Relaxed structures: Fm-3m KBr(100) on I41/a BaAu2O4(100)

6 cells of KBr(100) on 2 of BaAu2O4(100), with [001] along [010]; the film is strained by +4.8% and −1.8% in the plane and +0.0% along its normal. The learned potential PET-MAD placed the film on the substrate, for up to three pairs of terminations. DFT then relaxed up to 6 Å on each side of the interface, with the rest of the substrate held and the rest of the film rigid, and the same atoms of each slab alone.

The interface (48 Au, 24 Ba, 36 Br, 36 K and 96 O atoms), relaxed in r2SCAN+rVV10:
240
Lattice="6.4257 0 0 0 20.5676 0 0 0 51.2" pbc="T T F"
O 5.466 8.144 6.72
O 5.466 18.428 6.72
Au 0.123 6.53 6.918
Au 0.123 16.814 6.918
O 0.798 4.708 7.03
O 0.798 14.992 7.03
O 1.872 7.398 7.287
O 1.872 17.682 7.287
O 4.958 0.524 7.675
O 4.958 10.807 7.675
Ba 0.012 2.449 8.194
Ba 0.012 12.732 8.194
Ba 3.092 5.227 8.258
Ba 3.092 15.511 8.258
Au 1.688 9.019 8.386
Au 4.797 9.006 8.371
Au 1.688 19.303 8.386
Au 4.797 19.29 8.371
O 1.546 0.518 9.251
O 4.62 7.167 9.253
O 1.546 10.802 9.251
O 4.62 17.45 9.253
O 2.274 3.069 9.758
O 5.418 4.618 9.752
O 2.274 13.353 9.758
O 5.418 14.902 9.752
Au 3.247 1.309 9.911
Au 6.345 6.384 9.907
Au 3.247 11.593 9.911
Au 6.345 16.668 9.907
O 0.832 8.162 10.078
O 4.11 9.798 10.097
O 0.832 18.446 10.078
O 4.11 20.081 10.097
O 4.973 2.109 10.54
O 1.681 5.608 10.527
O 4.973 12.393 10.54
O 1.681 15.892 10.527
Ba 6.414 0.02 11.498
Au 1.599 3.852 11.489
Au 4.821 3.851 11.499
Ba 3.202 7.702 11.522
Ba 6.414 10.304 11.498
Au 1.599 14.136 11.489
Au 4.821 14.134 11.499
Ba 3.202 17.986 11.522
O 1.493 2.091 12.453
O 4.706 5.622 12.453
O 1.493 12.375 12.453
O 4.706 15.906 12.453
O 5.478 8.193 12.998
O 2.265 9.804 12.998
O 5.478 18.477 12.998
O 2.265 20.087 12.998
Au 3.213 1.286 13.112
Au 0 6.427 13.112
Au 3.213 11.569 13.112
Au 0 16.711 13.112
O 4.16 3.051 13.225
O 0.948 4.662 13.225
O 4.16 13.335 13.225
O 0.948 14.946 13.225
O 4.933 0.48 13.77
O 1.72 7.233 13.77
O 4.933 10.764 13.77
O 1.72 17.517 13.77
Ba 0 2.571 14.718
Ba 3.213 5.142 14.718
Au 1.606 8.998 14.718
Au 4.819 8.998 14.718
Ba 0 12.855 14.718
Ba 3.213 15.426 14.718
Au 1.606 19.282 14.718
Au 4.819 19.282 14.718
O 1.493 0.48 15.666
O 4.706 7.233 15.666
O 1.493 10.764 15.666
O 4.706 17.517 15.666
O 2.265 3.051 16.211
O 5.478 4.662 16.211
O 2.265 13.335 16.211
O 5.478 14.946 16.211
Au 3.213 1.286 16.324
Au 0 6.427 16.324
Au 3.213 11.569 16.324
Au 0 16.711 16.324
O 0.948 8.193 16.438
O 4.16 9.804 16.438
O 0.948 18.477 16.438
O 4.16 20.087 16.438
O 4.933 2.091 16.983
O 1.72 5.622 16.983
O 4.933 12.375 16.983
O 1.72 15.906 16.983
Ba 0 0 17.931
Au 1.606 3.856 17.931
Au 4.819 3.856 17.931
Ba 3.213 7.713 17.931
Ba 0 10.284 17.931
Au 1.606 14.14 17.931
Au 4.819 14.14 17.931
Ba 3.213 17.997 17.931
O 1.493 2.091 18.878
O 4.706 5.622 18.878
O 1.493 12.375 18.878
O 4.706 15.906 18.878
O 5.478 8.193 19.424
O 2.265 9.804 19.424
O 5.478 18.477 19.424
O 2.265 20.087 19.424
Au 3.213 1.286 19.537
Au 0 6.427 19.537
Au 3.213 11.569 19.537
Au 0 16.711 19.537
O 4.16 3.051 19.651
O 0.948 4.662 19.651
O 4.16 13.335 19.651
O 0.948 14.946 19.651
O 4.933 0.48 20.196
O 1.72 7.233 20.196
O 4.933 10.764 20.196
O 1.72 17.517 20.196
Ba 0.004 2.589 21.091
Ba 3.234 5.156 21.138
Au 1.608 8.996 21.137
Au 4.812 8.989 21.141
Ba 6.393 12.878 21.143
Ba 3.215 15.476 21.149
Au 1.606 19.281 21.143
Au 4.811 19.289 21.149
O 1.516 0.493 22.047
O 4.715 7.251 22.13
O 1.484 10.76 22.079
O 4.646 17.563 22.146
O 5.531 4.67 22.543
O 2.372 13.327 22.515
O 2.236 3.045 22.613
Au 3.241 1.285 22.72
Au 0.021 6.432 22.742
Au 3.229 11.538 22.73
O 5.399 14.992 22.719
Au 6.348 16.755 22.806
O 0.996 8.181 22.867
O 4.091 9.745 22.859
O 0.933 18.5 22.884
O 4.171 20.087 22.866
O 4.982 2.066 23.318
O 1.768 5.675 23.36
O 4.953 12.326 23.38
O 1.608 15.957 23.498
Ba 6.388 10.189 24.22
Au 1.466 14.096 24.178
Ba 0.148 0.19 24.263
Au 4.876 3.859 24.257
Au 1.804 3.941 24.357
Ba 3.227 7.614 24.424
Au 4.751 14.087 24.414
Ba 3.13 17.944 24.457
O 1.297 12.294 24.934
O 4.702 5.643 25.002
O 1.677 2.174 25.229
O 4.483 15.804 25.337
O 2.265 20.151 25.657
Au 3.317 1.268 25.835
O 1.874 9.781 25.897
O 4.413 2.939 25.967
Au 2.861 11.512 25.953
O 4.22 13.005 26.008
Br 1.571 5.128 26.549
Br 5.017 20.558 27.216
K 5.687 17.142 27.271
K 4.901 4.928 27.438
Br 5.296 8.198 27.391
K 6.342 11.524 27.497
K 3.239 14.54 27.776
K 2.043 8.242 27.939
Br 2.447 17.571 27.953
K 1.69 20.551 28.156
Br 0.069 14.416 28.326
Br 3.389 11.136 28.425
Br 5.428 4.393 30.985
K 5.471 7.923 31.031
Br 5.666 18.221 31.106
K 5.426 0.942 31.209
Br 2.229 1.038 31.172
K 2.216 4.385 31.227
Br 2.267 7.705 31.156
K 2.452 17.851 31.169
Br 5.762 11.171 31.279
Br 2.647 14.61 31.324
K 5.828 14.626 31.305
K 2.499 11.348 31.37
K 2.377 0.946 34.474
Br 5.59 0.946 34.474
Br 2.377 4.374 34.474
K 5.59 4.374 34.474
K 2.377 7.802 34.474
Br 5.59 7.802 34.474
Br 2.377 11.23 34.474
K 5.59 11.23 34.474
K 2.377 14.658 34.474
Br 5.59 14.658 34.474
Br 2.377 18.086 34.474
K 5.59 18.086 34.474
Br 2.377 0.946 37.747
K 5.59 0.946 37.747
K 2.377 4.374 37.747
Br 5.59 4.374 37.747
Br 2.377 7.802 37.747
K 5.59 7.802 37.747
K 2.377 11.23 37.747
Br 5.59 11.23 37.747
Br 2.377 14.658 37.747
K 5.59 14.658 37.747
K 2.377 18.086 37.747
Br 5.59 18.086 37.747
Br 5.587 0.943 41.016
K 2.388 0.954 41.026
Br 2.374 4.371 41.016
K 5.601 4.382 41.026
K 2.388 7.81 41.026
Br 5.587 7.799 41.016
Br 2.374 11.226 41.016
K 5.601 11.238 41.026
K 2.388 14.666 41.026
Br 5.587 14.654 41.016
Br 2.374 18.082 41.016
K 5.601 18.094 41.026
Br 2.378 0.943 44.295
K 5.591 0.946 44.275
K 2.378 4.374 44.275
Br 5.591 4.371 44.295
Br 2.378 7.799 44.295
K 5.591 7.801 44.275
K 2.378 11.229 44.275
Br 5.591 11.227 44.295
Br 2.378 14.655 44.295
K 5.591 14.657 44.275
K 2.378 18.085 44.275
Br 5.591 18.083 44.295

The strained slab of Fm-3m KBr(100) alone (36 Br and 36 K atoms), relaxed in r2SCAN+rVV10:
72
Lattice="6.4257 0 0 0 20.5676 0 0 0 30.24" pbc="T T F"
Br 5.515 0.92 6.943
Br 2.3 4.355 6.941
Br 5.515 7.789 6.944
Br 2.292 11.209 6.94
Br 5.507 14.656 6.929
Br 2.306 18.067 6.949
K 2.302 0.922 6.966
K 5.514 4.349 6.979
K 2.301 7.787 6.969
K 5.504 11.214 6.972
K 2.294 14.649 6.969
K 5.519 18.055 6.985
Br 2.304 0.937 10.228
K 5.515 0.933 10.208
K 2.301 4.361 10.209
Br 5.514 4.365 10.228
Br 2.3 7.786 10.223
K 5.512 7.779 10.208
K 2.294 11.212 10.207
Br 5.507 11.218 10.22
Br 2.295 14.642 10.218
K 5.507 14.641 10.202
K 2.304 18.073 10.212
Br 5.515 18.073 10.228
K 2.298 0.933 13.49
Br 5.511 0.933 13.49
Br 2.298 4.361 13.49
K 5.511 4.361 13.49
K 2.298 7.789 13.49
Br 5.511 7.789 13.49
Br 2.298 11.217 13.49
K 5.511 11.217 13.49
K 2.298 14.645 13.49
Br 5.511 14.645 13.49
Br 2.298 18.073 13.49
K 5.511 18.073 13.49
Br 2.298 0.933 16.763
K 5.511 0.933 16.763
K 2.298 4.361 16.763
Br 5.511 4.361 16.763
Br 2.298 7.789 16.763
K 5.511 7.789 16.763
K 2.298 11.217 16.763
Br 5.511 11.217 16.763
Br 2.298 14.645 16.763
K 5.511 14.645 16.763
K 2.298 18.073 16.763
Br 5.511 18.073 16.763
K 2.309 0.941 20.042
Br 5.509 0.929 20.032
Br 2.296 4.357 20.032
K 5.522 4.369 20.042
K 2.309 7.797 20.042
Br 5.509 7.785 20.032
Br 2.296 11.213 20.032
K 5.522 11.225 20.042
Br 5.509 14.641 20.032
K 2.309 14.653 20.042
Br 2.296 18.069 20.032
K 5.522 18.081 20.042
Br 2.299 0.93 23.311
K 5.512 0.932 23.291
K 2.3 4.36 23.291
Br 5.512 4.358 23.311
Br 2.299 7.786 23.311
K 5.512 7.788 23.291
K 2.3 11.216 23.291
Br 5.512 11.213 23.311
Br 2.299 14.641 23.311
K 5.512 14.644 23.291
K 2.3 18.072 23.291
Br 5.512 18.069 23.311

The interface (48 Au, 24 Ba, 36 Br, 36 K and 96 O atoms), relaxed in r2SCAN+rVV10:
240
Lattice="6.4257 0 0 0 20.5676 0 0 0 51.2" pbc="T T F"
O 4.452 7.685 6.693
O 4.452 17.969 6.693
Au 6.336 7.292 6.789
O 1.668 10.254 6.817
Au 6.336 17.576 6.789
O 1.668 20.538 6.817
O 4.469 0.337 7.418
O 1.77 7.362 7.369
O 4.469 10.621 7.418
O 1.77 17.646 7.369
Ba 0.026 1.731 7.7
Ba 0.026 12.015 7.7
Ba 3.274 5.44 8.18
Ba 3.274 15.724 8.18
Au 4.47 8.9 8.31
Au 4.47 19.184 8.31
Au 1.531 9.106 8.352
Au 1.531 19.39 8.352
O 1.466 0.506 9.428
O 4.625 7.196 9.418
O 1.466 10.79 9.428
O 4.625 17.48 9.418
O 2.293 3.102 9.646
O 2.293 13.385 9.646
O 5.466 4.655 9.662
O 5.466 14.939 9.662
Au 3.233 1.344 9.842
Au 3.233 11.628 9.842
Au 6.412 6.408 9.867
Au 6.412 16.692 9.867
O 4.171 9.866 10.043
O 4.171 20.149 10.043
O 0.967 8.143 10.06
O 0.967 18.427 10.06
O 4.982 2.147 10.361
O 1.736 5.592 10.407
O 4.982 12.431 10.361
O 1.736 15.876 10.407
Au 1.608 3.85 11.385
Au 4.839 3.859 11.386
Au 1.608 14.134 11.385
Au 4.839 14.142 11.386
Ba 6.383 0.005 11.476
Ba 3.171 7.732 11.5
Ba 6.383 10.289 11.476
Ba 3.171 18.016 11.5
O 1.493 2.091 12.373
O 4.706 5.622 12.373
O 1.493 12.375 12.373
O 4.706 15.906 12.373
O 5.478 8.193 12.918
O 2.265 9.804 12.918
O 5.478 18.477 12.918
O 2.265 20.087 12.918
Au 3.213 1.286 13.032
Au 0 6.427 13.032
Au 3.213 11.569 13.032
Au 0 16.711 13.032
O 4.16 3.051 13.146
O 0.948 4.662 13.146
O 4.16 13.335 13.146
O 0.948 14.946 13.146
O 4.933 0.48 13.691
O 1.72 7.233 13.691
O 4.933 10.764 13.691
O 1.72 17.517 13.691
Ba 0 2.571 14.638
Ba 3.213 5.142 14.638
Au 1.606 8.998 14.638
Au 4.819 8.998 14.638
Ba 0 12.855 14.638
Ba 3.213 15.426 14.638
Au 1.606 19.282 14.638
Au 4.819 19.282 14.638
O 1.493 0.48 15.586
O 4.706 7.233 15.586
O 1.493 10.764 15.586
O 4.706 17.517 15.586
O 2.265 3.051 16.131
O 5.478 4.662 16.131
O 2.265 13.335 16.131
O 5.478 14.946 16.131
Au 3.213 1.286 16.245
Au 0 6.427 16.245
Au 3.213 11.569 16.245
Au 0 16.711 16.245
O 0.948 8.193 16.358
O 4.16 9.804 16.358
O 0.948 18.477 16.358
O 4.16 20.087 16.358
O 4.933 2.091 16.904
O 1.72 5.622 16.904
O 4.933 12.375 16.904
O 1.72 15.906 16.904
Ba 0 0 17.851
Au 1.606 3.856 17.851
Au 4.819 3.856 17.851
Ba 3.213 7.713 17.851
Ba 0 10.284 17.851
Au 1.606 14.14 17.851
Au 4.819 14.14 17.851
Ba 3.213 17.997 17.851
O 1.493 2.091 18.799
O 4.706 5.622 18.799
O 1.493 12.375 18.799
O 4.706 15.906 18.799
O 5.478 8.193 19.344
O 2.265 9.804 19.344
O 5.478 18.477 19.344
O 2.265 20.087 19.344
Au 3.213 1.286 19.458
Au 0 6.427 19.458
Au 3.213 11.569 19.458
Au 0 16.711 19.458
O 4.16 3.051 19.571
O 0.948 4.662 19.571
O 4.16 13.335 19.571
O 0.948 14.946 19.571
O 4.933 0.48 20.117
O 1.72 7.233 20.117
O 4.933 10.764 20.117
O 1.72 17.517 20.117
Ba 0.04 2.581 20.964
Ba 3.247 5.132 20.984
Ba 0.034 12.893 20.975
Ba 3.248 15.431 20.985
Au 1.623 8.995 21.079
Au 4.816 9.005 21.088
Au 1.596 19.273 21.098
Au 4.797 19.292 21.101
O 1.512 10.756 22.026
O 1.433 0.443 22.09
O 4.68 7.291 22.108
O 4.645 17.583 22.145
O 5.454 4.753 22.45
O 2.178 3.027 22.514
O 2.249 13.291 22.463
Au 0.004 6.497 22.643
Au 3.248 11.559 22.62
O 5.364 15.025 22.571
Au 3.16 1.275 22.656
Au 6.379 16.755 22.677
O 0.985 8.23 22.827
O 4.181 9.796 22.821
O 0.951 18.485 22.841
O 4.121 20.089 22.823
O 4.96 2.073 22.999
O 1.719 15.905 23.048
O 1.781 5.696 23.056
O 5.047 12.346 23.07
Au 5.092 3.734 24.131
Au 1.645 4.07 24.183
Ba 0.062 10.47 24.172
Au 1.659 14.255 24.157
Ba 6.316 0.278 24.297
Au 5.127 13.985 24.268
Ba 3.273 7.236 24.483
Ba 3.151 17.397 24.536
O 4.985 5.371 25.14
O 1.255 2.366 25.19
O 1.415 12.527 25.159
O 4.904 15.628 25.258
Au 3.28 12.322 25.649
Au 3.15 2.235 25.737
O 5.099 2.446 25.672
O 1.526 5.283 25.691
O 1.513 15.438 25.674
O 5.189 12.59 25.76
Br 2.002 9.402 26.752
K 6.088 4.125 27.319
K 6.146 16.662 27.335
Br 5.997 20.022 27.462
K 2.549 14.373 27.919
Br 2.906 17.53 27.919
K 2.078 6.461 28.028
K 5.415 10.548 27.973
Br 5.224 7.244 28.067
K 2.748 0.046 28.188
Br 2.888 3.246 28.248
Br 5.793 13.683 28.367
K 5.81 0.099 31.146
Br 5.796 3.577 31.185
K 5.564 6.98 31.246
Br 5.616 10.418 31.241
K 2.603 17.276 31.228
Br 5.82 17.301 31.234
Br 2.591 0.135 31.334
Br 2.348 6.998 31.268
K 2.398 10.421 31.294
Br 2.507 13.82 31.258
K 2.569 3.55 31.39
K 5.717 13.941 31.411
K 2.507 0.137 34.539
Br 5.72 0.137 34.539
Br 2.507 3.565 34.539
K 5.72 3.565 34.539
K 2.507 6.992 34.539
Br 5.72 6.992 34.539
Br 2.507 10.421 34.539
K 5.72 10.421 34.539
K 2.507 13.848 34.539
Br 5.72 13.848 34.539
Br 2.507 17.276 34.539
K 5.72 17.276 34.539
Br 2.507 0.137 37.812
K 5.72 0.137 37.812
K 2.507 3.565 37.812
Br 5.72 3.565 37.812
Br 2.507 6.992 37.812
K 5.72 6.992 37.812
K 2.507 10.421 37.812
Br 5.72 10.421 37.812
Br 2.507 13.848 37.812
K 5.72 13.848 37.812
K 2.507 17.276 37.812
Br 5.72 17.276 37.812
K 2.518 0.145 41.091
Br 5.717 0.133 41.081
Br 2.504 3.561 41.081
K 5.731 3.573 41.091
K 2.518 7.001 41.091
Br 5.717 6.989 41.081
Br 2.504 10.417 41.081
K 5.731 10.428 41.091
Br 5.717 13.845 41.081
K 2.518 13.857 41.091
Br 2.504 17.273 41.081
K 5.731 17.284 41.091
K 5.721 0.136 44.34
K 2.508 3.564 44.34
K 5.721 6.992 44.34
K 2.508 10.42 44.34
K 5.721 13.848 44.34
K 2.508 17.276 44.34
Br 2.508 0.134 44.36
Br 5.721 3.562 44.36
Br 2.508 6.989 44.36
Br 5.721 10.417 44.36
Br 2.508 13.845 44.36
Br 5.721 17.273 44.36
